Relaxed point defects in Y2La4O6P3Cu3 (Cmcm)

Each is one defect in a periodic cell, named by the atoms that it adds and removes. Nearby atoms may have rearranged, and its site needn't be the most stable one. Unless it was free, the lattice is the bulk crystal's, which may come from another functional.

La in place of one P atom (Cu18La25O36P17Y12, charge +3, atomic moments summing to 0.5 μB), relaxed in r2SCAN:
108
Lattice="-11.927 0 0 -5.9635 10.3383 0 0 0 -14.9393" pbc="T T T"
O -11.929 4.798 -14.249
O -5.965 7.935 -14.062
O -13.799 8.082 -14.106
O -10.037 8.085 -14.102
O -5.971 1.056 -14.039
O -1.669 1.176 -13.964
O -7.866 4.588 -14.041
O -4.062 4.592 -14.047
O -10.298 1.131 -13.934
Y -11.939 2.716 -13.876
Y -5.967 5.705 -13.516
La -9.92 5.769 -13.452
La -15.805 9.001 -13.499
La -8.043 9.035 -13.494
Y -11.923 9.198 -13.548
La -7.986 2.243 -13.39
La -3.969 2.253 -13.41
La -13.937 5.769 -13.447
La -11.899 0.522 -12.043
P -13.831 3.402 -11.271
P -10 3.409 -11.286
Cu -5.978 1.101 -11.198
P -5.955 3.417 -11.182
Cu -11.924 4.565 -11.184
Cu -7.941 4.566 -11.215
Cu -3.984 4.564 -11.211
P -7.923 6.849 -11.211
P -3.994 6.84 -11.21
P -11.924 6.871 -11.209
Cu -9.962 7.981 -11.157
Cu -5.961 8.058 -11.248
P -13.885 10.232 -11.209
P -9.985 10.229 -11.218
Cu -13.895 7.981 -11.149
Cu -2.309 1.261 -10.867
Cu -9.656 1.262 -10.779
La -13.906 5.722 -8.963
La -9.944 5.724 -8.959
La -7.843 2.331 -8.867
La -4.064 2.323 -8.871
Y -5.961 5.763 -8.881
La -15.905 9.131 -8.941
La -7.945 9.126 -8.939
Y -11.927 9.172 -8.856
Y -11.926 2.347 -8.794
O -9.979 1.227 -8.387
O -1.929 1.211 -8.382
O -5.957 1.022 -8.288
O -11.926 4.511 -8.317
O -7.854 4.647 -8.33
O -4.069 4.64 -8.331
O -5.961 7.939 -8.333
O -13.828 8.066 -8.346
O -10.024 8.068 -8.345
O -11.92 2.373 -6.562
O -13.826 5.685 -6.56
O -10.026 5.685 -6.56
O -5.96 5.834 -6.579
O -15.996 9.14 -6.561
O -7.856 9.136 -6.561
O -11.925 9.251 -6.561
O -7.83 2.246 -6.524
O -4.085 2.242 -6.526
Y -11.924 4.575 -5.983
Y -5.959 8.008 -5.99
La -9.935 1.15 -5.908
Y -5.957 1.096 -5.941
La -1.978 1.149 -5.907
La -7.929 4.614 -5.889
La -3.987 4.611 -5.892
La -13.907 8.033 -5.915
La -9.939 8.033 -5.914
P -13.905 3.451 -3.759
P -9.948 3.452 -3.758
Cu -13.914 5.734 -3.762
Cu -9.931 5.733 -3.761
Cu -15.921 9.174 -3.752
Cu -7.923 9.175 -3.751
P -7.937 0.008 -3.734
P -3.986 0.009 -3.737
Cu -11.922 2.319 -3.71
Cu -7.932 2.28 -3.733
Cu -3.988 2.279 -3.732
P -5.963 3.406 -3.675
Cu -5.959 5.74 -3.706
P -11.925 6.87 -3.743
P -7.916 6.899 -3.74
P -4.009 6.9 -3.745
Cu -11.92 9.212 -3.746
P -5.961 10.317 -3.712
La -9.961 1.118 -1.574
La -1.967 1.128 -1.571
Y -11.923 4.737 -1.639
La -13.893 8.045 -1.617
La -9.946 8.047 -1.612
La -7.942 4.57 -1.537
La -3.982 4.576 -1.542
Y -5.963 7.995 -1.469
Y -5.968 1.123 -1.43
O -11.923 2.545 -1.062
O -13.893 5.725 -0.955
O -9.96 5.725 -0.953
O -5.966 5.819 -0.864
O -15.973 9.099 -0.903
O -7.875 9.112 -0.899
O -11.921 9.292 -0.892
O -7.94 2.164 -0.832
O -4.008 2.169 -0.845

La in place of one P atom (Cu18La25O36P17Y12, charge +1, atomic moments summing to 0.6 μB), relaxed in r2SCAN:
108
Lattice="-11.927 0 0 -5.9635 10.3383 0 0 0 -14.9393" pbc="T T T"
O -11.926 4.8 -14.237
O -1.763 1.301 -14.065
O -7.878 4.582 -14.051
O -4.05 4.591 -14.059
O -5.954 7.802 -14.117
O -13.831 8.1 -14.076
O -10.012 8.103 -14.077
O -5.973 1.046 -14.048
O -10.21 1.262 -14.038
Y -11.943 2.709 -13.876
Y -5.968 5.673 -13.524
Y -11.925 9.2 -13.516
La -7.997 2.24 -13.392
La -3.965 2.25 -13.417
La -13.947 5.784 -13.429
La -9.906 5.787 -13.435
La -15.889 9.058 -13.43
La -7.952 9.071 -13.42
La -11.925 0.477 -12.044
P -13.851 3.383 -11.256
Cu -5.983 1.11 -11.196
P -9.976 3.386 -11.247
P -5.956 3.421 -11.183
Cu -11.92 4.528 -11.195
Cu -7.941 4.567 -11.208
Cu -3.983 4.567 -11.206
P -11.924 6.848 -11.21
P -7.927 6.841 -11.193
P -3.99 6.837 -11.19
Cu -13.888 7.986 -11.159
Cu -9.966 7.983 -11.165
Cu -5.96 8.025 -11.237
P -13.85 10.239 -11.185
P -10.032 10.232 -11.192
Cu -2.314 1.21 -10.927
Cu -9.69 1.19 -10.841
La -13.897 5.712 -8.978
La -9.945 5.713 -8.975
La -15.899 9.147 -8.951
La -7.943 9.147 -8.957
La -7.867 2.318 -8.895
La -4.047 2.313 -8.896
Y -5.96 5.766 -8.897
Y -11.925 9.18 -8.881
Y -11.916 2.301 -8.817
O -5.956 1.028 -8.284
O -9.956 1.228 -8.303
O -1.94 1.215 -8.321
O -11.923 4.493 -8.321
O -7.851 4.648 -8.332
O -4.066 4.642 -8.332
O -5.961 7.943 -8.331
O -13.805 8.054 -8.339
O -10.033 8.062 -8.342
O -11.92 2.371 -6.555
O -13.823 5.681 -6.563
O -10.027 5.681 -6.564
O -5.958 5.837 -6.585
O -7.859 9.131 -6.557
O -11.922 9.261 -6.559
O -4.087 2.249 -6.529
O -7.825 2.256 -6.524
O -15.991 9.129 -6.547
Y -5.956 1.108 -5.956
Y -11.923 4.565 -6
Y -5.96 8.012 -6
La -9.933 1.151 -5.901
La -1.976 1.151 -5.906
La -7.926 4.61 -5.902
La -3.988 4.608 -5.903
La -13.899 8.034 -5.924
La -9.942 8.034 -5.925
P -13.905 3.46 -3.766
P -9.947 3.461 -3.763
Cu -13.911 5.743 -3.757
Cu -9.932 5.742 -3.758
P -7.935 0.004 -3.726
P -3.987 0.005 -3.731
Cu -11.922 2.327 -3.702
Cu -7.933 2.279 -3.736
Cu -3.986 2.277 -3.737
P -5.962 3.407 -3.703
Cu -5.958 5.741 -3.707
P -11.924 6.88 -3.734
P -7.917 6.901 -3.739
P -4.007 6.901 -3.741
Cu -15.922 9.174 -3.746
Cu -11.92 9.212 -3.732
Cu -7.921 9.175 -3.745
P -5.961 10.322 -3.715
La -9.964 1.128 -1.556
La -1.969 1.137 -1.557
Y -11.923 4.755 -1.623
La -13.912 8.059 -1.571
La -9.927 8.063 -1.568
La -7.946 4.559 -1.544
La -3.979 4.566 -1.55
Y -5.972 1.118 -1.429
Y -5.961 7.977 -1.447
O -11.927 2.569 -1.075
O -7.91 2.178 -0.861
O -4.045 2.184 -0.876
O -13.892 5.736 -0.948
O -9.96 5.738 -0.947
O -5.967 5.753 -0.91
O -15.995 9.117 -0.889
O -7.849 9.127 -0.884
O -11.924 9.279 -0.878

La in place of one P atom (Cu18La25O36P17Y12, charge -1, atomic moments summing to 1.7 μB), relaxed in r2SCAN:
108
Lattice="-11.927 0 0 -5.9635 10.3383 0 0 0 -14.9393" pbc="T T T"
O -10.061 1.212 -14.156
O -13.775 7.954 -14.248
O -5.908 1.075 -14.112
O -1.897 1.203 -14.085
O -11.888 4.487 -14.115
O -4.054 4.643 -14.076
O -7.836 4.659 -14.077
O -5.979 7.917 -14.131
O -10.014 8.095 -14.081
Y -11.938 2.306 -13.568
La -15.913 9.124 -13.579
La -13.87 5.68 -13.49
Y -5.949 5.747 -13.522
Y -11.962 9.204 -13.536
La -7.935 2.27 -13.424
La -3.99 2.285 -13.408
La -9.923 5.75 -13.433
La -7.937 9.191 -13.424
Cu -13.794 7.696 -11.377
P -3.982 0.006 -11.198
P -0.009 0.004 -11.25
Cu -6.014 1.091 -11.198
Cu -1.974 1.163 -11.203
P -13.854 3.444 -11.199
P -5.915 3.477 -11.207
P -9.853 3.616 -11.214
Cu -11.889 4.563 -11.2
Cu -3.946 4.614 -11.212
Cu -7.832 4.669 -11.195
P -15.884 6.892 -11.178
P -11.808 6.861 -11.192
P -7.865 6.923 -11.207
Cu -9.895 8.068 -11.217
Cu -5.885 8.053 -11.212
La -14.528 10.105 -11.183
Cu -10.431 1.573 -11.101
La -7.95 2.27 -8.997
La -3.993 2.308 -9
La -13.883 5.768 -8.984
La -9.924 5.754 -8.977
La -7.954 9.201 -8.992
Y -5.942 5.758 -8.889
Y -11.929 9.239 -8.879
Y -11.983 2.364 -8.782
La -15.989 9.189 -8.813
O -5.904 1.094 -8.292
O -1.904 1.203 -8.317
O -11.911 4.535 -8.289
O -7.837 4.667 -8.336
O -4.042 4.656 -8.339
O -6.008 7.94 -8.276
O -13.81 8.071 -8.262
O -10.009 8.104 -8.332
O -10.133 1.26 -8.195
O -7.861 2.252 -6.563
O -4.051 2.264 -6.557
O -10.009 5.698 -6.554
O -5.949 5.826 -6.567
O -7.876 9.146 -6.554
O -11.908 9.301 -6.561
O -11.988 2.439 -6.506
O -13.823 5.694 -6.549
O -16.03 9.123 -6.49
Y -5.955 1.149 -6.019
Y -11.925 4.613 -5.982
Y -6 8.006 -5.967
La -9.957 1.182 -5.878
La -1.995 1.155 -5.904
La -7.926 4.595 -5.939
La -3.967 4.599 -5.93
La -13.888 8.05 -5.906
La -9.944 8.053 -5.929
P -7.932 0.011 -3.741
P -3.995 0.011 -3.734
Cu -11.927 2.319 -3.737
Cu -7.926 2.288 -3.73
Cu -3.993 2.284 -3.738
P -5.962 3.422 -3.742
P -13.903 3.451 -3.736
P -9.953 3.463 -3.727
Cu -13.891 5.724 -3.743
Cu -9.936 5.736 -3.737
Cu -5.957 5.749 -3.74
P -11.913 6.867 -3.75
P -7.926 6.9 -3.736
P -3.996 6.892 -3.741
Cu -15.921 9.172 -3.74
Cu -11.918 9.211 -3.741
Cu -7.94 9.179 -3.728
P -5.971 10.316 -3.731
La -9.94 1.154 -1.568
La -1.982 1.155 -1.554
La -3.978 4.581 -1.558
La -13.878 8.014 -1.606
Y -5.949 1.134 -1.454
Y -11.903 4.562 -1.49
La -7.929 4.593 -1.539
La -9.946 8.05 -1.538
Y -5.985 8.001 -1.496
O -13.811 5.617 -0.957
O -16.01 9.108 -0.976
O -7.849 2.25 -0.907
O -4.05 2.251 -0.911
O -11.943 2.389 -0.932
O -10.014 5.694 -0.918
O -5.952 5.816 -0.912
O -7.865 9.14 -0.911
O -11.912 9.293 -0.931

La in place of one P atom (Cu18La25O36P17Y12, charge -3, atomic moments summing to 0.6 μB), relaxed in r2SCAN:
108
Lattice="-11.927 0 0 -5.9635 10.3383 0 0 0 -14.9393" pbc="T T T"
O -10.111 1.245 -14.211
O -13.773 7.977 -14.249
O -5.896 1.079 -14.119
O -1.9 1.203 -14.097
O -11.901 4.507 -14.128
O -4.05 4.637 -14.082
O -7.834 4.676 -14.081
O -6.011 7.92 -14.14
O -10.009 8.095 -14.087
Y -11.96 2.334 -13.585
Y -5.942 5.753 -13.513
La -15.929 9.163 -13.55
Y -11.974 9.21 -13.51
La -7.962 2.247 -13.381
La -3.998 2.289 -13.403
La -13.88 5.734 -13.449
La -9.925 5.747 -13.421
La -7.942 9.192 -13.413
P -11.928 0.019 -11.208
P -3.967 0.005 -11.217
Cu -5.978 1.101 -11.189
Cu -1.97 1.163 -11.213
Cu -10.395 1.566 -11.223
P -13.853 3.443 -11.216
P -5.914 3.479 -11.21
P -9.872 3.626 -11.214
Cu -11.894 4.575 -11.213
Cu -3.947 4.612 -11.215
Cu -7.838 4.663 -11.199
P -15.875 6.886 -11.239
P -11.817 6.855 -11.208
P -7.857 6.924 -11.211
Cu -13.793 7.734 -11.229
Cu -9.899 8.065 -11.201
Cu -5.872 8.059 -11.194
La -14.485 10.14 -11.153
La -7.976 2.214 -9.027
La -3.992 2.302 -9.002
La -13.875 5.739 -8.976
La -9.926 5.751 -8.991
La -7.938 9.193 -8.993
Y -5.945 5.761 -8.89
La -15.893 9.164 -8.883
Y -12.013 9.243 -8.89
Y -11.966 2.338 -8.831
O -5.854 1.109 -8.272
O -1.905 1.203 -8.319
O -11.905 4.509 -8.291
O -7.835 4.707 -8.329
O -4.047 4.651 -8.336
O -6.016 7.92 -8.27
O -10.001 8.097 -8.332
O -10.134 1.28 -8.201
O -13.761 7.938 -8.162
O -7.858 2.262 -6.567
O -5.939 5.818 -6.555
O -7.872 9.155 -6.55
O -4.037 2.27 -6.54
O -11.986 2.419 -6.514
O -13.823 5.635 -6.516
O -10.023 5.691 -6.549
O -16.024 9.108 -6.498
O -11.907 9.3 -6.539
Y -5.956 1.147 -6.035
Y -11.922 4.584 -5.989
La -7.929 4.595 -5.959
Y -5.987 8.009 -5.997
La -9.95 8.051 -5.955
La -9.944 1.158 -5.916
La -1.988 1.159 -5.915
La -3.965 4.593 -5.926
La -13.89 8.039 -5.891
P -7.934 0.013 -3.731
P -3.994 0.008 -3.734
Cu -11.925 2.316 -3.742
Cu -7.929 2.289 -3.739
Cu -3.997 2.282 -3.736
P -13.904 3.448 -3.727
P -5.965 3.423 -3.733
P -9.952 3.461 -3.736
Cu -13.891 5.724 -3.738
Cu -9.937 5.734 -3.74
Cu -5.961 5.749 -3.739
P -11.912 6.868 -3.736
P -7.93 6.897 -3.733
P -3.999 6.89 -3.732
Cu -15.924 9.172 -3.738
Cu -11.918 9.212 -3.741
Cu -7.941 9.175 -3.74
P -5.973 10.315 -3.735
La -9.948 1.161 -1.574
La -1.988 1.156 -1.559
La -13.888 8.032 -1.592
Y -11.918 4.583 -1.488
La -7.929 4.591 -1.523
La -3.971 4.585 -1.546
Y -5.989 8.005 -1.484
La -9.948 8.05 -1.531
Y -5.96 1.137 -1.44
O -11.973 2.414 -0.955
O -13.822 5.642 -0.952
O -16.022 9.115 -0.978
O -7.857 2.253 -0.901
O -4.051 2.253 -0.918
O -10.017 5.693 -0.922
O -5.944 5.817 -0.91
O -7.872 9.149 -0.916
O -11.908 9.296 -0.928

La in place of one Cu atom (Cu17La25O36P18Y12, charge +2), loosely relaxed in r2SCAN:
108
Lattice="-11.927 0 0 -5.9635 10.3383 0 0 0 -14.9393" pbc="T T T"
O -5.962 1.026 -14.113
O -10.02 1.196 -14.08
O -1.894 1.207 -14.083
O -11.935 4.508 -14.088
O -4.045 4.653 -14.109
O -5.954 7.982 -14.12
O -13.839 8.088 -14.065
O -10.048 8.092 -14.094
O -7.813 4.66 -13.743
Y -5.852 5.84 -13.63
La -7.928 2.154 -13.481
Y -11.938 2.309 -13.516
La -3.959 2.274 -13.459
La -10.06 5.804 -13.458
Y -11.94 9.188 -13.536
La -13.912 5.73 -13.43
La -15.925 9.193 -13.43
La -7.945 9.22 -13.445
P -11.941 0.028 -11.209
Cu -5.954 0.969 -11.205
Cu -9.967 1.088 -11.207
Cu -1.972 1.173 -11.208
P -5.679 3.18 -11.202
P -10.198 3.321 -11.203
P -1.999 3.439 -11.206
Cu -12.026 4.605 -11.207
La -7.851 4.614 -11.22
Cu -3.991 4.622 -11.208
P -11.958 6.913 -11.207
P -4.036 6.868 -11.209
P -8.013 7.217 -11.2
Cu -13.944 8.031 -11.206
Cu -10.072 8.124 -11.204
Cu -5.947 8.068 -11.207
P -13.911 10.303 -11.204
P -9.927 10.331 -11.207
La -3.958 2.272 -8.955
La -13.915 5.73 -8.984
La -10.054 5.799 -8.957
La -15.923 9.191 -8.984
La -7.942 9.219 -8.968
La -7.927 2.165 -8.937
Y -11.935 2.309 -8.897
Y -11.938 9.189 -8.874
Y -5.858 5.837 -8.789
O -7.817 4.662 -8.669
O -5.963 1.027 -8.3
O -10.017 1.195 -8.334
O -1.891 1.208 -8.33
O -11.937 4.509 -8.324
O -4.046 4.652 -8.305
O -5.952 7.981 -8.294
O -13.837 8.088 -8.347
O -10.046 8.09 -8.319
O -7.856 2.271 -6.589
O -11.917 2.395 -6.576
O -13.822 5.685 -6.564
O -9.996 5.661 -6.598
O -5.993 5.833 -6.576
O -15.992 9.143 -6.561
O -7.868 9.141 -6.55
O -11.93 9.273 -6.563
O -4.064 2.235 -6.544
Y -5.951 1.119 -5.981
Y -11.93 4.57 -6
Y -5.963 8.05 -5.976
La -9.961 1.146 -5.91
La -1.964 1.154 -5.907
La -7.939 4.594 -5.926
La -3.964 4.587 -5.892
La -13.903 8.041 -5.923
La -9.95 8.052 -5.903
P -7.929 0.014 -3.733
P -3.998 0.007 -3.739
Cu -11.913 2.317 -3.738
Cu -7.933 2.289 -3.738
Cu -3.987 2.283 -3.739
P -5.969 3.425 -3.739
P -13.887 3.455 -3.734
P -9.947 3.46 -3.739
Cu -13.89 5.735 -3.738
Cu -9.943 5.727 -3.738
Cu -5.962 5.755 -3.737
P -11.917 6.861 -3.738
P -7.929 6.892 -3.733
P -3.997 6.9 -3.74
Cu -15.907 9.176 -3.738
Cu -11.927 9.198 -3.737
Cu -7.933 9.176 -3.737
P -5.959 10.313 -3.739
La -9.966 1.149 -1.565
La -1.962 1.147 -1.566
La -7.938 4.589 -1.55
La -3.968 4.587 -1.583
La -9.955 8.056 -1.569
Y -5.945 1.12 -1.494
Y -11.924 4.572 -1.473
La -13.904 8.033 -1.548
Y -5.958 8.054 -1.5
O -4.059 2.236 -0.93
O -7.855 2.266 -0.886
O -11.921 2.396 -0.897
O -13.821 5.679 -0.91
O -9.991 5.663 -0.875
O -5.995 5.836 -0.901
O -15.988 9.147 -0.914
O -7.869 9.137 -0.923
O -11.934 9.275 -0.91

La in place of one Cu atom (Cu17La25O36P18Y12, charge +3, atomic moments summing to 0.7 μB), loosely relaxed in r2SCAN:
108
Lattice="-11.927 0 0 -5.9635 10.3383 0 0 0 -14.9393" pbc="T T T"
O -5.965 1.025 -14.12
O -10.015 1.196 -14.07
O -1.886 1.209 -14.089
O -11.935 4.513 -14.088
O -4.035 4.64 -14.12
O -5.958 7.987 -14.129
O -13.85 8.083 -14.073
O -10.055 8.095 -14.099
O -7.782 4.677 -13.721
Y -5.834 5.841 -13.686
Y -11.956 9.186 -13.566
La -7.924 2.171 -13.491
Y -11.929 2.316 -13.537
La -3.959 2.262 -13.494
La -13.911 5.73 -13.45
La -10.052 5.802 -13.466
La -7.951 9.221 -13.486
La -15.926 9.191 -13.45
P -3.941 0.01 -11.207
P -0.012 0.007 -11.208
Cu -5.96 0.922 -11.207
Cu -9.972 1.101 -11.207
Cu -1.972 1.166 -11.207
P -5.658 3.101 -11.205
P -10.158 3.356 -11.207
P -1.997 3.428 -11.206
Cu -12.032 4.597 -11.207
Cu -4.033 4.591 -11.206
La -7.76 4.676 -11.206
P -4.057 6.846 -11.207
P -11.99 6.905 -11.206
P -8.11 7.279 -11.206
Cu -13.98 8.014 -11.207
Cu -6.006 7.999 -11.207
Cu -10.15 8.166 -11.207
P -13.922 10.282 -11.204
La -13.912 5.731 -8.964
La -15.928 9.189 -8.965
La -7.924 2.177 -8.925
Y -11.926 2.316 -8.877
La -3.955 2.262 -8.919
La -10.051 5.8 -8.949
La -7.949 9.221 -8.93
Y -11.954 9.187 -8.848
O -7.782 4.681 -8.689
Y -5.833 5.84 -8.728
O -5.965 1.027 -8.295
O -10.013 1.196 -8.343
O -1.883 1.208 -8.323
O -11.936 4.512 -8.325
O -4.034 4.641 -8.293
O -5.958 7.985 -8.284
O -13.849 8.085 -8.341
O -10.054 8.095 -8.314
O -7.856 2.276 -6.589
O -11.914 2.398 -6.575
O -13.816 5.681 -6.558
O -9.986 5.661 -6.599
O -15.994 9.152 -6.557
O -11.941 9.272 -6.556
O -4.058 2.231 -6.533
O -5.984 5.838 -6.548
O -7.87 9.143 -6.538
Y -5.95 1.12 -5.968
Y -11.919 4.573 -5.993
Y -5.961 8.059 -5.95
La -9.959 1.153 -5.905
La -1.961 1.153 -5.889
La -7.939 4.59 -5.907
La -3.957 4.583 -5.868
La -13.91 8.036 -5.912
La -9.954 8.055 -5.893
P -7.927 0.016 -3.738
P -3.998 0.004 -3.737
Cu -11.907 2.319 -3.737
Cu -7.93 2.29 -3.738
Cu -3.983 2.279 -3.738
P -5.965 3.422 -3.738
P -13.879 3.455 -3.738
P -9.943 3.461 -3.736
Cu -13.886 5.736 -3.738
Cu -9.942 5.727 -3.737
Cu -5.96 5.755 -3.738
P -11.915 6.86 -3.738
P -7.929 6.893 -3.737
P -3.996 6.903 -3.738
Cu -15.904 9.181 -3.738
Cu -11.928 9.197 -3.738
Cu -7.933 9.177 -3.737
P -5.956 10.315 -3.738
La -9.959 1.152 -1.568
La -1.959 1.153 -1.583
La -7.934 4.591 -1.565
La -3.958 4.581 -1.604
La -13.91 8.036 -1.563
La -9.955 8.053 -1.58
Y -5.951 1.12 -1.507
Y -11.919 4.575 -1.481
Y -5.961 8.061 -1.524
O -4.058 2.229 -0.941
O -7.856 2.277 -0.886
O -11.914 2.399 -0.899
O -13.817 5.681 -0.917
O -9.983 5.659 -0.876
O -5.981 5.841 -0.927
O -7.871 9.143 -0.937
O -15.994 9.151 -0.918
O -11.941 9.272 -0.919

La in place of one Cu atom (Cu17La25O36P18Y12, charge +1, atomic moments summing to 0.6 μB), relaxed in r2SCAN:
108
Lattice="-11.927 0 0 -5.9635 10.3383 0 0 0 -14.9393" pbc="T T T"
O -5.97 1.029 -14.108
O -10.038 1.187 -14.09
O -1.889 1.208 -14.087
O -11.941 4.507 -14.094
O -4.041 4.644 -14.11
O -5.96 7.993 -14.126
O -13.838 8.087 -14.07
O -10.052 8.085 -14.093
O -7.802 4.672 -13.841
Y -5.859 5.842 -13.636
La -7.953 2.192 -13.46
Y -11.933 2.312 -13.51
La -3.964 2.264 -13.463
Y -11.943 9.189 -13.537
La -13.914 5.729 -13.43
La -10.033 5.773 -13.448
La -15.926 9.191 -13.432
La -7.953 9.216 -13.446
P -11.941 0.03 -11.206
Cu -5.969 0.934 -11.207
Cu -9.977 1.104 -11.207
Cu -1.979 1.169 -11.207
P -5.622 3.117 -11.205
P -10.139 3.346 -11.206
P -1.984 3.437 -11.207
Cu -12.002 4.59 -11.208
La -7.707 4.635 -11.208
Cu -3.99 4.621 -11.207
P -11.97 6.903 -11.207
P -4.045 6.862 -11.206
P -8.041 7.251 -11.206
Cu -13.954 8.025 -11.207
Cu -10.101 8.123 -11.207
Cu -5.956 8.061 -11.207
P -13.928 10.297 -11.207
P -9.933 10.322 -11.207
La -7.953 2.191 -8.954
La -3.962 2.264 -8.95
La -13.914 5.728 -8.983
La -10.031 5.773 -8.966
La -15.926 9.189 -8.981
La -7.954 9.215 -8.967
Y -11.933 2.312 -8.903
Y -11.944 9.19 -8.876
Y -5.861 5.841 -8.778
O -7.803 4.67 -8.573
O -5.969 1.03 -8.306
O -10.039 1.186 -8.324
O -1.888 1.207 -8.327
O -11.94 4.507 -8.319
O -4.042 4.644 -8.304
O -5.96 7.992 -8.287
O -13.838 8.085 -8.344
O -10.054 8.085 -8.321
O -7.857 2.27 -6.582
O -11.923 2.393 -6.57
O -13.82 5.688 -6.561
O -10.004 5.668 -6.593
O -15.991 9.144 -6.556
O -11.935 9.27 -6.564
O -4.068 2.234 -6.54
O -5.975 5.843 -6.55
O -7.873 9.144 -6.545
Y -5.961 1.12 -5.994
Y -11.926 4.57 -6.005
Y -5.965 8.052 -5.971
La -9.954 1.153 -5.913
La -1.971 1.156 -5.906
La -7.936 4.597 -5.948
La -3.964 4.587 -5.891
La -13.908 8.04 -5.922
La -9.948 8.047 -5.911
P -7.929 0.015 -3.738
P -3.999 0.005 -3.736
Cu -11.913 2.319 -3.738
Cu -7.932 2.293 -3.738
Cu -3.992 2.28 -3.739
P -5.97 3.427 -3.736
P -13.89 3.454 -3.738
P -9.946 3.461 -3.737
Cu -13.889 5.734 -3.738
Cu -9.943 5.727 -3.737
Cu -5.963 5.756 -3.736
P -11.918 6.862 -3.737
P -7.933 6.892 -3.736
P -3.995 6.902 -3.737
Cu -15.907 9.18 -3.737
Cu -11.927 9.198 -3.737
Cu -7.937 9.176 -3.737
P -5.961 10.316 -3.737
La -9.954 1.153 -1.562
La -1.971 1.157 -1.568
La -3.963 4.585 -1.583
La -13.907 8.042 -1.552
La -9.948 8.047 -1.563
Y -5.962 1.12 -1.48
Y -11.927 4.57 -1.469
La -7.935 4.6 -1.525
Y -5.966 8.053 -1.503
O -4.069 2.233 -0.933
O -7.858 2.272 -0.891
O -11.922 2.394 -0.904
O -13.819 5.689 -0.913
O -10.005 5.668 -0.881
O -5.971 5.844 -0.926
O -15.991 9.145 -0.919
O -7.872 9.146 -0.928
O -11.934 9.271 -0.909

Y in place of one O atom (Cu18La24O35P18Y13, charge +1, atomic moments summing to 1.5 μB), loosely relaxed in r2SCAN:
108
Lattice="-11.927 0 0 -5.9635 10.3383 0 0 0 -14.9393" pbc="T T T"
Y -9.942 3.375 -14.713
O -5.865 0.989 -14.107
O -1.986 1.175 -14.074
O -7.915 4.624 -14.069
O -6.005 7.924 -14.065
O -13.791 8.058 -14.065
O -10.034 8.15 -14.082
O -11.93 4.479 -13.995
O -4.08 4.626 -14.037
Y -6.001 5.743 -13.51
Y -11.932 9.19 -13.501
La -3.988 2.297 -13.407
La -13.897 5.722 -13.402
La -15.907 9.018 -13.386
La -7.945 9.194 -13.399
Y -12.241 2.322 -13.202
La -7.623 2.268 -13.249
La -9.963 5.934 -13.232
Cu -9.959 1.182 -11.797
P -9.945 3.45 -11.284
P -11.918 0.04 -11.195
P -1.998 3.45 -11.165
Cu -11.929 4.595 -11.176
Cu -7.928 4.622 -11.185
Cu -3.996 4.623 -11.189
P -11.939 6.934 -11.152
P -7.915 6.898 -11.179
P -3.994 6.887 -11.19
Cu -5.965 8.041 -11.186
Cu -13.904 8.058 -11.175
P -13.901 10.326 -11.229
P -9.95 10.33 -11.16
Cu -5.943 1.106 -11.098
Cu -2 1.148 -11.088
P -5.94 3.481 -11.139
Cu -9.954 8.075 -11.101
La -7.983 2.276 -9.033
La -3.997 2.297 -8.971
La -13.906 5.74 -8.98
La -9.947 5.729 -8.983
La -15.913 9.226 -9.032
La -7.928 9.172 -8.98
Y -11.923 2.3 -8.925
Y -5.957 5.76 -8.901
Y -11.929 9.2 -8.899
O -5.982 1.055 -8.355
O -10.038 1.215 -8.364
O -1.895 1.197 -8.366
O -11.913 4.484 -8.35
O -7.864 4.64 -8.365
O -13.83 8.091 -8.356
O -4.055 4.651 -8.335
O -5.946 7.947 -8.344
O -10.024 8.077 -8.347
O -7.868 2.237 -6.594
O -4.069 2.222 -6.571
O -11.936 2.372 -6.591
O -13.808 5.678 -6.566
O -10.03 5.68 -6.572
O -5.961 5.824 -6.592
O -15.988 9.139 -6.589
O -7.861 9.13 -6.576
O -11.912 9.273 -6.591
La -9.946 1.147 -5.957
Y -5.973 1.119 -6.035
Y -11.916 4.553 -6.035
La -7.934 4.583 -5.954
La -13.897 8.044 -5.954
Y -5.953 8.014 -6.04
La -1.979 1.14 -5.939
La -3.981 4.584 -5.931
La -9.941 8.034 -5.932
Cu -11.92 2.296 -3.765
Cu -7.918 2.264 -3.767
P -9.947 3.431 -3.764
Cu -13.907 5.721 -3.787
Cu -9.947 5.707 -3.75
Cu -5.953 5.746 -3.775
P -3.993 6.883 -3.761
Cu -15.915 9.144 -3.822
P -13.876 10.321 -3.767
P -5.974 10.287 -3.755
Cu -3.98 2.259 -3.71
P -13.895 3.435 -3.711
P -5.953 3.397 -3.743
P -11.925 6.848 -3.711
P -7.931 6.889 -3.726
Cu -11.91 9.181 -3.718
Cu -7.939 9.161 -3.72
P -9.951 10.325 -3.707
La -9.931 1.001 -1.737
Y -12.054 4.625 -1.595
La -7.852 4.626 -1.638
La -1.939 1.149 -1.523
La -3.994 4.583 -1.529
La -13.906 8.033 -1.543
La -9.947 8.007 -1.538
Y -5.971 1.112 -1.45
Y -5.971 8.018 -1.436
O -4.074 2.242 -0.907
O -13.871 5.695 -0.884
O -5.94 5.841 -0.868
O -7.87 9.139 -0.895
O -11.944 9.262 -0.91
O -7.992 2.209 -0.759
O -11.775 2.416 -0.794
O -10.089 5.496 -0.845
O -15.999 9.115 -0.844
